Computed properties of In2TeSeH2 (P-6m2)

In2TeSeH2 was modelled from LuTeH (P-6m2; itself a constructed crystal) by making a 1 + 1 superlattice of Te and Se (0001) planes (on the ordered crystal's own axes), then replacing Lu by In.

Structure relaxed by r2SCAN in our DFT code. Relaxed separately: PBEsol (our DFT code), the machine-learned potential PET-OMat-S and LDA (GPAW).

Computing times, on virtual CPUs of a shared AMD EPYC server
Method | k-points | One run
r2SCAN (our DFT code) | 12×12×5 | 57 s on 1 CPU
r2SCAN (VASP) | 12×12×5 | not given
PBEsol (our DFT code) | 12×12×5 | 34 s on 1 CPU
LDA (GPAW) | 12×12×5 | not given
MS2 (GPAW) | 12×12×5 | not given
TASK (VASP) | 12×12×5 | not given
HISS (our DFT code) | 7×7×3 | 42 s on 2 CPUs
HSE06 (our DFT code) | 7×7×3 | 40 s on 2 CPUs
PET-OMat-S | n/a | under 1 s on 1 CPU
One run is the wall time to compute the 6-atom cell from scratch, at fixed geometry with those k-points, plus any analysis of its bands, orbitals and charges, which differs between methods.

A machine-learned potential finds that this structure, once disturbed, distorts and gains at least 204 meV per atom. The density of states is a broadened average over interpolated bands, and can be 20% or more from the value at the Fermi level itself.

data_In2TeSeH2
_symmetry_space_group_name_H-M 'P-6m2'
_symmetry_Int_Tables_number 187
_cell_length_a 3.656
_cell_length_b 3.656
_cell_length_c 9.456
_cell_angle_alpha 90
_cell_angle_beta 90
_cell_angle_gamma 120
loop_
_atom_site_label
_atom_site_fract_x
_atom_site_fract_y
_atom_site_fract_z
H1 0.6667 0.3333 0.2407
Se1 0.3333 0.6667 0
Te1 0.3333 0.6667 0.5
In1 0 0 0.2073

At 0 K, PBEsol finds almost no stiffness against one strain. In r2SCAN it is unstable against its elements.

Formation energy (eV/atom): r2SCAN gives 0.154, PBEsol gives 0.142, PET-OMat-S gives 0.184, LDA gives 0.096
Volume per atom (Å³): r2SCAN gives 18.24, PBEsol gives 17.51, PET-OMat-S gives 18.99, LDA gives 16.97
Bulk modulus (GPa): PET-OMat-S gives 42
Density of states at E_F (states/eV per atom): r2SCAN gives 0.34, PBEsol gives 0.35, LDA gives 0.34
Highest phonon at Γ (cm⁻¹): PBEsol gives 696, PET-OMat-S gives 708

It has no band gap in r2SCAN, and the states at the Fermi level are mainly Te p and In s.